Relaxed structures from a DFT study of P on Ir's site at the coherent twin boundary on (111) in Ir (Fm-3m)

They can include metastable forms and reference structures, such as a clean host or a free molecule. Learned potentials proposed many of the starting structures, and made any amorphous part.

A guest at one site (Ir191P), relaxed in r2SCAN:
192
Lattice="8.1569 -4.7094 0 0 9.4187 0 0 0 35.5277" pbc="T T T"
Ir 4.082 -2.354 0.002
Ir 6.8 -2.353 0.002
Ir 0.001 0 0.006
Ir 2.722 0.002 0.003
Ir 5.443 0 0.004
Ir 1.364 2.355 0.003
Ir 4.082 2.356 0.003
Ir 6.801 2.356 0.002
Ir 0.003 4.711 0.002
Ir 2.722 4.714 0.006
Ir 5.442 4.71 0
Ir 1.364 7.065 0.001
Ir 5.442 -3.139 2.22
Ir 1.364 -0.782 2.221
Ir 4.083 -0.781 2.221
Ir 6.808 -0.787 2.233
Ir 0.006 1.57 2.222
Ir 2.723 1.571 2.228
Ir 5.44 1.569 2.222
Ir 1.366 3.924 2.222
Ir 4.081 3.924 2.222
Ir 6.8 3.925 2.228
Ir 0.005 6.28 2.22
Ir 2.724 6.283 2.23
Ir 6.803 -3.921 4.448
Ir 5.436 -1.568 4.447
Ir 4.08 0.788 4.449
Ir 6.798 0.791 4.447
Ir 0 3.143 4.438
Ir 5.453 3.144 4.432
Ir 1.362 5.492 4.447
Ir 4.083 5.49 4.448
Ir 2.726 7.842 4.435
Ir 0.009 7.852 4.448
Ir 1.367 0.784 4.453
Ir 2.727 3.138 4.453
Ir 5.441 0 6.649
Ir 6.805 2.36 6.649
Ir 4.079 7.062 6.65
Ir 6.798 -2.35 6.654
Ir 0.008 0.013 6.666
Ir 2.71 0.016 6.683
Ir 8.155 0 6.653
Ir 1.344 2.364 6.67
Ir 4.062 2.355 6.681
Ir 2.713 4.701 6.665
Ir 5.44 4.707 6.654
Ir 1.366 7.067 6.654
P 3.091 1.418 8.803
Ir 5.451 -3.145 8.882
Ir 8.149 -3.142 8.886
Ir 4.074 -0.791 8.886
Ir 6.814 -0.79 8.883
Ir 5.465 1.577 8.885
Ir 1.357 3.932 8.885
Ir 4.063 3.94 8.885
Ir 6.809 3.909 8.883
Ir 0.024 6.273 8.882
Ir 2.744 6.283 8.883
Ir 1.336 8.635 8.886
Ir 6.795 -2.35 11.112
Ir 0.008 0.014 11.102
Ir 2.708 0.016 11.088
Ir 5.433 0.003 11.116
Ir 8.152 -0.001 11.113
Ir 1.341 2.364 11.103
Ir 4.054 2.35 11.081
Ir 6.801 2.358 11.115
Ir 2.711 4.697 11.102
Ir 5.437 4.707 11.109
Ir 1.362 7.066 11.111
Ir 4.076 7.062 11.114
Ir 6.798 -3.92 13.318
Ir 5.432 -1.568 13.319
Ir 8.152 -1.566 13.328
Ir 1.362 0.785 13.315
Ir 4.076 0.788 13.315
Ir 6.794 0.791 13.319
Ir 2.722 3.138 13.313
Ir 5.444 3.142 13.325
Ir 1.358 5.492 13.319
Ir 4.08 5.49 13.317
Ir 2.721 7.845 13.325
Ir 0.005 7.852 13.318
Ir 5.439 -3.139 15.545
Ir 1.361 -0.782 15.545
Ir 4.08 -0.781 15.544
Ir 6.804 -0.787 15.531
Ir 0.002 1.57 15.544
Ir 2.72 1.571 15.537
Ir 5.437 1.57 15.544
Ir 1.363 3.925 15.544
Ir 4.078 3.925 15.544
Ir 6.795 3.923 15.533
Ir 0.001 6.281 15.545
Ir 2.72 6.286 15.532
Ir 4.079 -2.354 17.762
Ir 6.797 -2.353 17.763
Ir 2.72 0.002 17.762
Ir 5.44 0.001 17.761
Ir 1.361 2.356 17.762
Ir 4.079 2.356 17.762
Ir 6.798 2.356 17.763
Ir 0 4.711 17.762
Ir 2.72 4.713 17.759
Ir 5.439 4.71 17.764
Ir 8.155 4.709 17.759
Ir 1.361 7.065 17.764
Ir 6.798 -3.923 19.981
Ir 2.72 -1.568 19.983
Ir 5.439 -1.569 19.982
Ir 1.361 0.787 19.984
Ir 4.078 0.787 19.985
Ir 6.798 0.786 19.982
Ir 0.001 3.141 19.983
Ir 2.72 3.14 19.984
Ir 5.438 3.14 19.983
Ir 1.36 5.496 19.982
Ir 4.079 5.496 19.982
Ir 0.001 7.85 19.982
Ir 5.439 -3.138 22.207
Ir 1.361 -0.784 22.207
Ir 4.08 -0.784 22.207
Ir 6.798 -0.783 22.205
Ir 0.001 1.571 22.207
Ir 2.721 1.571 22.207
Ir 5.44 1.571 22.207
Ir 1.361 3.926 22.207
Ir 4.08 3.926 22.207
Ir 6.799 3.926 22.205
Ir 0.001 6.28 22.207
Ir 2.72 6.28 22.205
Ir 4.08 -2.353 24.416
Ir 6.799 -2.353 24.416
Ir 0.001 0.001 24.416
Ir 2.721 0.002 24.416
Ir 5.44 0.001 24.416
Ir 1.362 2.356 24.416
Ir 4.08 2.356 24.416
Ir 6.799 2.356 24.416
Ir 0.002 4.711 24.416
Ir 2.721 4.711 24.416
Ir 5.44 4.71 24.416
Ir 1.362 7.065 24.416
Ir 6.799 -3.923 26.646
Ir 2.721 -1.568 26.646
Ir 5.44 -1.569 26.646
Ir 1.362 0.787 26.646
Ir 4.08 0.786 26.646
Ir 6.8 0.786 26.646
Ir 0.002 3.141 26.646
Ir 2.721 3.14 26.646
Ir 5.44 3.141 26.646
Ir 1.361 5.496 26.646
Ir 4.081 5.496 26.646
Ir 0.002 7.85 26.646
Ir 4.081 -2.354 28.877
Ir 6.8 -2.353 28.877
Ir 0.002 0.001 28.876
Ir 2.722 0.001 28.877
Ir 5.441 0.001 28.876
Ir 1.363 2.356 28.877
Ir 4.081 2.356 28.877
Ir 6.8 2.356 28.877
Ir 0.003 4.71 28.877
Ir 2.722 4.711 28.876
Ir 5.441 4.71 28.876
Ir 1.362 7.065 28.876
Ir 5.441 -3.138 31.086
Ir 1.362 -0.784 31.085
Ir 4.081 -0.784 31.086
Ir 6.8 -0.783 31.087
Ir 0.003 1.571 31.086
Ir 2.722 1.571 31.084
Ir 5.441 1.571 31.086
Ir 1.362 3.926 31.086
Ir 4.081 3.926 31.085
Ir 6.801 3.926 31.087
Ir 0.003 6.28 31.086
Ir 2.722 6.28 31.087
Ir 6.801 -3.923 33.311
Ir 2.722 -1.568 33.309
Ir 5.441 -1.569 33.311
Ir 1.364 0.787 33.309
Ir 4.08 0.787 33.308
Ir 6.801 0.786 33.311
Ir 0.004 3.141 33.31
Ir 2.722 3.139 33.309
Ir 5.44 3.14 33.309
Ir 1.362 5.495 33.311
Ir 4.081 5.495 33.311
Ir 0.003 7.85 33.311

A guest at one site (Ir191P), relaxed in r2SCAN:
192
Lattice="8.1569 -4.7094 0 0 9.4187 0 0 0 35.5277" pbc="T T T"
Ir 4.084 -2.358 0.006
Ir 4.073 2.351 0.006
Ir 0 4.715 0.006
Ir 5.436 -3.139 2.209
Ir 1.358 -0.785 2.207
Ir 4.076 -0.782 2.216
Ir 6.796 -0.79 2.216
Ir 0 1.567 2.207
Ir 2.722 1.571 2.209
Ir 5.443 1.57 2.216
Ir 1.361 3.92 2.216
Ir 4.082 3.927 2.216
Ir 6.799 3.925 2.207
Ir 0 6.276 2.209
Ir 2.715 6.279 2.216
Ir 6.801 -3.927 4.415
Ir 2.706 -1.563 4.441
Ir 5.435 -1.571 4.44
Ir 1.357 0.782 4.415
Ir 4.08 0.787 4.44
Ir 6.799 0.782 4.44
Ir 0 3.123 4.441
Ir 2.722 3.139 4.44
Ir 5.452 3.147 4.441
Ir 1.358 5.491 4.44
Ir 4.078 5.496 4.44
Ir 0 7.852 4.415
Ir 4.076 -2.354 6.646
Ir 6.805 -2.381 6.633
Ir 2.694 0.006 6.633
Ir 5.438 -0.001 6.649
Ir 1.352 2.329 6.633
Ir 4.082 2.356 6.646
Ir 6.816 2.373 6.633
Ir 0 4.705 6.646
Ir 2.719 4.709 6.649
Ir 5.464 4.715 6.633
Ir 1.342 7.082 6.633
P 0 -0.001 7.077
Ir 5.437 -3.139 8.874
Ir 1.384 -0.799 8.879
Ir 4.08 -0.787 8.879
Ir 6.798 -0.783 8.879
Ir 0 1.597 8.879
Ir 2.721 1.57 8.874
Ir 5.436 1.569 8.879
Ir 1.359 3.926 8.879
Ir 4.077 3.922 8.879
Ir 6.774 3.91 8.879
Ir 0 6.277 8.874
Ir 2.721 6.278 8.879
Ir 4.076 -2.354 11.116
Ir 6.791 -2.356 11.115
Ir 0 -0.001 11.12
Ir 2.722 0.006 11.115
Ir 5.438 -0.001 11.109
Ir 6.802 2.349 11.115
Ir 1.366 2.353 11.115
Ir 4.081 2.356 11.116
Ir 0 4.706 11.116
Ir 2.719 4.709 11.109
Ir 5.436 4.715 11.115
Ir 1.356 7.058 11.115
Ir 6.798 -3.925 13.319
Ir 2.718 -1.57 13.321
Ir 5.438 -1.57 13.321
Ir 1.36 0.784 13.319
Ir 4.08 0.784 13.321
Ir 6.797 0.783 13.321
Ir 0 3.138 13.321
Ir 2.72 3.14 13.321
Ir 5.439 3.14 13.321
Ir 1.36 5.493 13.321
Ir 4.078 5.494 13.321
Ir 0 7.848 13.319
Ir 5.438 -3.14 15.544
Ir 1.36 -0.786 15.543
Ir 4.08 -0.786 15.543
Ir 6.798 -0.784 15.543
Ir 0 1.57 15.543
Ir 2.72 1.569 15.544
Ir 5.437 1.569 15.543
Ir 1.36 3.925 15.543
Ir 4.078 3.923 15.543
Ir 6.797 3.924 15.543
Ir 0 6.278 15.544
Ir 2.72 6.278 15.543
Ir 4.079 -2.355 17.764
Ir 6.798 -2.356 17.763
Ir 0 -0.001 17.763
Ir 2.719 0 17.763
Ir 5.438 -0.001 17.762
Ir 1.36 2.353 17.763
Ir 4.079 2.354 17.764
Ir 6.799 2.354 17.763
Ir 0 4.708 17.764
Ir 2.719 4.709 17.762
Ir 5.439 4.709 17.763
Ir 1.359 7.064 17.763
Ir 6.798 -3.925 19.984
Ir 2.72 -1.571 19.982
Ir 5.438 -1.57 19.982
Ir 1.36 0.784 19.984
Ir 4.079 0.784 19.982
Ir 6.797 0.784 19.982
Ir 0 3.139 19.982
Ir 2.719 3.139 19.982
Ir 5.438 3.139 19.982
Ir 1.36 5.494 19.982
Ir 4.079 5.493 19.982
Ir 0 7.848 19.984
Ir 5.438 -3.14 22.206
Ir 1.359 -0.785 22.206
Ir 4.079 -0.786 22.205
Ir 6.798 -0.785 22.205
Ir 0 1.568 22.206
Ir 2.72 1.569 22.206
Ir 5.438 1.569 22.205
Ir 1.36 3.924 22.205
Ir 4.079 3.924 22.205
Ir 6.798 3.924 22.206
Ir 0 6.278 22.206
Ir 2.719 6.278 22.205
Ir 4.079 -2.355 24.414
Ir 6.798 -2.355 24.413
Ir 0 -0.001 24.414
Ir 2.719 -0.001 24.413
Ir 5.438 -0.001 24.414
Ir 1.36 2.354 24.413
Ir 4.079 2.354 24.414
Ir 6.797 2.354 24.413
Ir 0 4.709 24.414
Ir 2.719 4.709 24.414
Ir 5.438 4.708 24.413
Ir 1.36 7.063 24.413
Ir 6.798 -3.925 26.642
Ir 2.719 -1.571 26.642
Ir 5.438 -1.571 26.642
Ir 1.359 0.784 26.642
Ir 4.078 0.784 26.642
Ir 6.798 0.785 26.642
Ir 0 3.139 26.642
Ir 2.719 3.139 26.642
Ir 5.438 3.139 26.642
Ir 1.36 5.494 26.642
Ir 4.079 5.494 26.642
Ir 0 7.849 26.642
Ir 4.078 -2.355 28.873
Ir 6.798 -2.355 28.87
Ir 0 -0.001 28.873
Ir 2.72 -0.001 28.87
Ir 5.438 -0.001 28.87
Ir 1.36 2.355 28.87
Ir 4.08 2.355 28.873
Ir 6.797 2.353 28.87
Ir 0 4.708 28.873
Ir 2.719 4.709 28.87
Ir 5.437 4.709 28.87
Ir 1.36 7.063 28.87
Ir 5.439 -3.14 31.079
Ir 1.359 -0.785 31.077
Ir 4.079 -0.785 31.081
Ir 6.798 -0.786 31.081
Ir 0 1.568 31.077
Ir 2.719 1.569 31.079
Ir 5.438 1.569 31.081
Ir 1.36 3.924 31.081
Ir 4.079 3.924 31.081
Ir 6.799 3.924 31.077
Ir 0 6.279 31.079
Ir 2.719 6.278 31.081
Ir 6.797 -3.925 33.301
Ir 2.72 -1.571 33.303
Ir 5.437 -1.57 33.302
Ir 1.36 0.784 33.301
Ir 4.079 0.785 33.302
Ir 6.798 0.783 33.302
Ir 0 3.14 33.303
Ir 2.72 3.139 33.302
Ir 5.438 3.138 33.303
Ir 1.359 5.493 33.302
Ir 4.078 5.494 33.302
Ir 0 7.848 33.301
Ir 6.798 -2.354 35.516
Ir 0 -0.001 35.521
Ir 2.721 -0.002 35.516
Ir 5.438 -0.001 35.521
Ir 1.36 2.356 35.516
Ir 6.796 2.353 35.516
Ir 2.719 4.709 35.521
Ir 5.437 4.708 35.516
Ir 1.361 7.063 35.516

A guest at one site (Ir191P), relaxed in r2SCAN:
192
Lattice="8.1569 -4.7094 0 0 9.4187 0 0 0 35.5277" pbc="T T T"
Ir 8.156 -4.7 0
Ir 4.075 -2.349 0.002
Ir 2.718 0.009 0
Ir 5.433 0.009 0.002
Ir 8.154 0.001 0
Ir 6.799 2.361 0.002
Ir 2.72 4.711 0
Ir 5.441 4.719 0.002
Ir 5.44 -3.133 2.22
Ir 4.068 -0.785 2.231
Ir 6.789 -0.777 2.217
Ir 0.002 1.564 2.223
Ir 2.715 1.564 2.223
Ir 5.434 1.577 2.22
Ir 1.358 3.938 2.209
Ir 4.085 3.933 2.217
Ir 6.806 3.925 2.231
Ir 0 6.279 2.22
Ir 2.717 6.279 2.22
Ir 1.359 8.623 2.231
P 1.362 1.164 4.274
Ir 8.149 -1.567 4.442
Ir 5.446 -1.548 4.444
Ir 6.785 0.806 4.442
Ir 2.726 3.144 4.442
Ir 5.428 3.161 4.444
Ir 1.359 5.505 4.442
Ir 4.089 5.516 4.443
Ir 0.004 7.85 4.447
Ir 2.713 7.85 4.447
Ir 6.822 -3.938 4.455
Ir 4.051 0.771 4.454
Ir 8.156 -0.002 6.648
Ir 1.358 2.308 6.631
Ir 6.792 2.35 6.649
Ir 2.718 4.708 6.648
Ir 1.358 7.072 6.642
Ir 4.082 7.06 6.649
Ir 6.802 -2.371 6.65
Ir 2.715 -0.016 6.657
Ir 5.438 -0.009 6.652
Ir 4.072 2.339 6.651
Ir 5.436 4.701 6.653
Ir 0.002 9.403 6.657
Ir 4.071 -0.782 8.886
Ir 6.803 -0.788 8.878
Ir 0.003 1.57 8.88
Ir 2.714 1.57 8.88
Ir 5.433 1.566 8.878
Ir 8.154 1.569 8.876
Ir 1.358 3.92 8.884
Ir 4.071 3.921 8.878
Ir 6.803 3.927 8.886
Ir 2.72 6.279 8.876
Ir 5.441 6.275 8.878
Ir 1.358 8.629 8.886
Ir 8.155 -4.709 11.112
Ir 4.08 -2.353 11.105
Ir 6.797 -2.354 11.11
Ir 2.719 0.001 11.112
Ir 5.436 -0.003 11.106
Ir 1.358 2.356 11.11
Ir 4.077 2.355 11.11
Ir 6.794 2.356 11.105
Ir 0.001 4.711 11.108
Ir 2.716 4.711 11.108
Ir 5.438 4.706 11.106
Ir 1.359 7.063 11.11
Ir 6.796 -3.923 13.319
Ir 2.717 -1.569 13.318
Ir 5.436 -1.569 13.318
Ir 8.156 -1.569 13.319
Ir 1.358 0.786 13.319
Ir 4.078 0.786 13.319
Ir 6.797 0.785 13.312
Ir 2.718 3.14 13.319
Ir 5.438 3.14 13.318
Ir 1.358 5.495 13.318
Ir 4.077 5.495 13.312
Ir 0 7.849 13.318
Ir 5.437 -3.138 15.541
Ir 8.156 -3.139 15.541
Ir 1.359 -0.784 15.541
Ir 4.078 -0.785 15.541
Ir 6.796 -0.784 15.541
Ir 2.718 1.571 15.541
Ir 5.437 1.571 15.541
Ir 1.359 3.927 15.542
Ir 4.077 3.925 15.541
Ir 6.796 3.925 15.541
Ir -0.001 6.281 15.541
Ir 2.718 6.281 15.541
Ir 8.156 -4.708 17.761
Ir 4.077 -2.353 17.761
Ir 6.797 -2.353 17.761
Ir 2.718 0.002 17.761
Ir 5.437 0.002 17.761
Ir 8.156 0.002 17.762
Ir 1.359 2.357 17.762
Ir 4.077 2.356 17.761
Ir 6.797 2.356 17.761
Ir 2.718 4.711 17.762
Ir 5.437 4.711 17.761
Ir 1.359 7.066 17.761
Ir 6.796 -3.922 19.982
Ir 2.718 -1.567 19.982
Ir 5.437 -1.567 19.982
Ir 8.156 -1.567 19.982
Ir 1.359 0.787 19.983
Ir 4.077 0.788 19.982
Ir 6.796 0.787 19.982
Ir 2.718 3.142 19.982
Ir 5.437 3.142 19.982
Ir 1.359 5.497 19.982
Ir 4.078 5.497 19.982
Ir -0.001 7.851 19.982
Ir 5.437 -3.136 22.206
Ir 8.156 -3.136 22.205
Ir 1.359 -0.782 22.205
Ir 4.078 -0.782 22.206
Ir 6.796 -0.782 22.206
Ir 2.718 1.573 22.205
Ir 5.437 1.573 22.206
Ir 8.156 1.573 22.206
Ir 1.359 3.927 22.206
Ir 4.078 3.927 22.206
Ir 6.796 3.927 22.206
Ir 2.718 6.282 22.206
Ir 4.078 -2.351 24.415
Ir 6.796 -2.351 24.414
Ir 0 0.004 24.414
Ir 2.718 0.004 24.414
Ir 5.437 0.003 24.415
Ir 8.156 0.004 24.415
Ir 1.359 2.358 24.414
Ir 4.078 2.358 24.414
Ir 6.796 2.358 24.415
Ir 2.718 4.713 24.415
Ir 5.437 4.713 24.415
Ir 1.359 7.067 24.414
Ir 6.796 -3.92 26.644
Ir 2.718 -1.566 26.644
Ir 5.436 -1.565 26.646
Ir 8.156 -1.565 26.644
Ir 1.359 0.79 26.643
Ir 4.078 0.789 26.644
Ir 6.796 0.789 26.644
Ir 2.718 3.144 26.644
Ir 5.438 3.144 26.646
Ir 1.359 5.498 26.646
Ir 4.078 5.499 26.644
Ir -0.001 7.853 26.644
Ir 4.077 -2.349 28.875
Ir 6.797 -2.35 28.873
Ir 0 0.005 28.873
Ir 2.717 0.005 28.873
Ir 5.436 0.005 28.875
Ir 1.359 2.359 28.872
Ir 4.077 2.36 28.873
Ir 6.797 2.36 28.875
Ir -0.001 4.715 28.875
Ir 2.718 4.715 28.875
Ir 5.438 4.714 28.875
Ir 1.359 7.069 28.874
Ir 5.438 -3.133 31.081
Ir 1.359 -0.779 31.082
Ir 4.08 -0.78 31.087
Ir 6.796 -0.779 31.082
Ir -0.001 1.575 31.082
Ir 2.718 1.575 31.082
Ir 5.437 1.576 31.081
Ir 1.359 3.931 31.084
Ir 4.078 3.93 31.082
Ir 6.795 3.929 31.087
Ir 0 6.284 31.083
Ir 2.718 6.284 31.083
Ir 6.797 -3.918 33.304
Ir 2.719 -1.563 33.305
Ir 5.438 -1.564 33.311
Ir 1.359 0.79 33.309
Ir 4.077 0.791 33.304
Ir 6.796 0.792 33.305
Ir 0 3.146 33.302
Ir 2.717 3.146 33.302
Ir 5.436 3.146 33.311
Ir 8.156 3.146 33.305
Ir 1.359 5.507 33.316
Ir 4.078 5.501 33.305
Ir 6.79 -2.342 35.512
Ir 1.359 2.36 35.52
Ir 4.084 2.367 35.512
Ir 1.359 7.069 35.523

A guest at one site (Ir191P), relaxed in r2SCAN:
192
Lattice="8.1569 -4.7094 0 0 9.4187 0 0 0 35.5277" pbc="T T T"
Ir 4.076 -2.353 -0.001
Ir 6.799 -2.346 -0.003
Ir 0.007 0 0.012
Ir 2.718 -0.001 0.023
Ir 5.429 0 0.012
Ir 6.794 2.363 -0.003
Ir 1.36 7.066 -0.001
P 2.72 1.903 1.966
Ir 5.445 -3.125 2.218
Ir 1.36 -0.786 2.228
Ir 4.075 -0.786 2.228
Ir 6.807 -0.77 2.221
Ir 0.023 1.552 2.233
Ir 5.412 1.552 2.233
Ir 8.148 1.584 2.217
Ir 1.36 3.915 2.224
Ir 4.076 3.915 2.224
Ir 6.786 3.939 2.221
Ir 2.718 6.287 2.219
Ir 2.718 -1.562 4.435
Ir 5.442 -1.575 4.441
Ir 6.797 0.776 4.442
Ir 0.007 3.123 4.442
Ir 2.718 3.112 4.447
Ir 5.429 3.123 4.442
Ir 8.151 3.135 4.441
Ir 1.36 5.49 4.438
Ir 4.076 5.49 4.438
Ir 6.795 5.486 4.442
Ir 1.358 0.77 4.454
Ir 4.077 0.77 4.454
Ir 0.004 4.704 6.649
Ir 5.431 4.704 6.649
Ir 1.357 7.062 6.648
Ir 4.079 7.062 6.648
Ir 6.8 -2.363 6.65
Ir 2.718 -0.004 6.657
Ir 5.44 -0.007 6.655
Ir 1.361 2.349 6.655
Ir 4.074 2.349 6.655
Ir 6.793 2.346 6.65
Ir 2.718 4.709 6.651
Ir 8.152 4.703 6.655
Ir 4.078 -0.788 8.886
Ir 6.79 -0.784 8.868
Ir -0.001 1.568 8.885
Ir 2.718 1.567 8.878
Ir 5.436 1.568 8.885
Ir 1.358 3.921 8.884
Ir 4.078 3.921 8.884
Ir 6.802 3.926 8.868
Ir 0 6.276 8.881
Ir 2.718 6.269 8.868
Ir 5.436 6.276 8.881
Ir 1.358 8.63 8.886
Ir 6.795 -2.354 11.108
Ir 2.718 -0.002 11.11
Ir 5.437 -0.002 11.111
Ir 8.154 -0.002 11.108
Ir 1.358 2.354 11.11
Ir 4.078 2.354 11.11
Ir 6.798 2.355 11.108
Ir 2.718 4.708 11.111
Ir 5.439 4.708 11.108
Ir 8.156 4.708 11.111
Ir 1.36 7.061 11.108
Ir 4.076 7.061 11.108
Ir 5.437 -1.571 13.318
Ir 8.156 -1.571 13.317
Ir 1.358 0.784 13.318
Ir 4.078 0.784 13.318
Ir 6.797 0.784 13.318
Ir 2.718 3.139 13.318
Ir 5.437 3.139 13.317
Ir 8.156 3.139 13.318
Ir 1.359 5.494 13.319
Ir 4.077 5.494 13.319
Ir 6.796 5.493 13.318
Ir 2.718 7.848 13.318
Ir 5.437 -3.139 15.543
Ir 8.156 -3.139 15.542
Ir 1.359 -0.785 15.542
Ir 4.077 -0.785 15.542
Ir 6.796 -0.784 15.54
Ir 2.718 1.57 15.54
Ir 5.437 1.57 15.542
Ir 8.156 1.57 15.543
Ir 1.358 3.924 15.542
Ir 4.078 3.924 15.542
Ir 6.797 3.925 15.539
Ir 2.718 6.279 15.54
Ir 8.156 -4.708 17.762
Ir 4.077 -2.353 17.761
Ir 6.797 -2.353 17.761
Ir 2.718 0.002 17.762
Ir 5.437 0.001 17.762
Ir 8.156 0.001 17.761
Ir 1.359 2.356 17.762
Ir 4.077 2.356 17.762
Ir 6.796 2.356 17.761
Ir 2.718 4.711 17.762
Ir 5.437 4.71 17.761
Ir 1.359 7.065 17.761
Ir 6.797 -3.923 19.982
Ir 2.718 -1.568 19.981
Ir 5.437 -1.567 19.982
Ir 8.156 -1.568 19.981
Ir 1.358 0.787 19.981
Ir 4.078 0.787 19.981
Ir 6.797 0.787 19.982
Ir 2.718 3.142 19.981
Ir 5.437 3.142 19.981
Ir 8.156 3.142 19.982
Ir 1.359 5.496 19.982
Ir 4.077 5.496 19.982
Ir 5.437 -3.137 22.205
Ir 8.156 -3.136 22.205
Ir 1.359 -0.782 22.205
Ir 4.077 -0.782 22.205
Ir 6.797 -0.782 22.205
Ir 2.718 1.573 22.204
Ir 5.437 1.573 22.205
Ir 1.358 3.927 22.205
Ir 4.078 3.927 22.205
Ir 6.796 3.927 22.205
Ir -0.001 6.282 22.205
Ir 2.718 6.282 22.205
Ir 8.156 -4.706 24.414
Ir 4.078 -2.351 24.414
Ir 6.796 -2.351 24.414
Ir 2.718 0.003 24.412
Ir 5.437 0.003 24.414
Ir 8.156 0.004 24.414
Ir 1.359 2.359 24.413
Ir 4.078 2.359 24.413
Ir 6.797 2.359 24.414
Ir 2.718 4.713 24.414
Ir 5.437 4.713 24.414
Ir 1.359 7.068 24.414
Ir 6.797 -3.92 26.644
Ir 2.718 -1.564 26.643
Ir 5.437 -1.564 26.644
Ir 1.36 0.79 26.642
Ir 4.076 0.79 26.642
Ir 6.796 0.79 26.644
Ir 0 3.144 26.643
Ir 2.718 3.144 26.642
Ir 5.436 3.144 26.643
Ir 1.359 5.5 26.644
Ir 4.077 5.5 26.644
Ir -0.001 7.855 26.644
Ir 8.154 -4.704 28.876
Ir 4.077 -2.349 28.873
Ir 6.797 -2.348 28.871
Ir 2.718 0.007 28.872
Ir 5.439 0.005 28.876
Ir 8.156 0.007 28.871
Ir 1.359 2.361 28.872
Ir 4.077 2.361 28.872
Ir 6.796 2.362 28.871
Ir 2.718 4.719 28.875
Ir 5.437 4.716 28.871
Ir 1.359 7.07 28.873
Ir 5.437 -3.132 31.08
Ir 1.358 -0.777 31.081
Ir 4.078 -0.777 31.081
Ir 6.796 -0.777 31.083
Ir 0 1.576 31.08
Ir 2.718 1.576 31.083
Ir 5.436 1.576 31.08
Ir 8.156 1.577 31.08
Ir 1.36 3.932 31.078
Ir 4.076 3.932 31.078
Ir 6.797 3.932 31.083
Ir 2.718 6.293 31.091
Ir 6.8 -3.914 33.308
Ir 2.718 -1.563 33.301
Ir 5.434 -1.562 33.309
Ir 8.146 -1.554 33.284
Ir 1.358 0.795 33.306
Ir 4.078 0.795 33.306
Ir 6.793 0.795 33.308
Ir 2.718 3.146 33.296
Ir 5.447 3.156 33.284
Ir 1.357 5.497 33.306
Ir 4.079 5.497 33.306
Ir 0.003 7.857 33.309
Ir 8.149 0.009 35.522
Ir 1.354 2.355 35.52
Ir 4.083 2.355 35.52
Ir 2.718 4.725 35.519
Ir 5.444 4.718 35.522
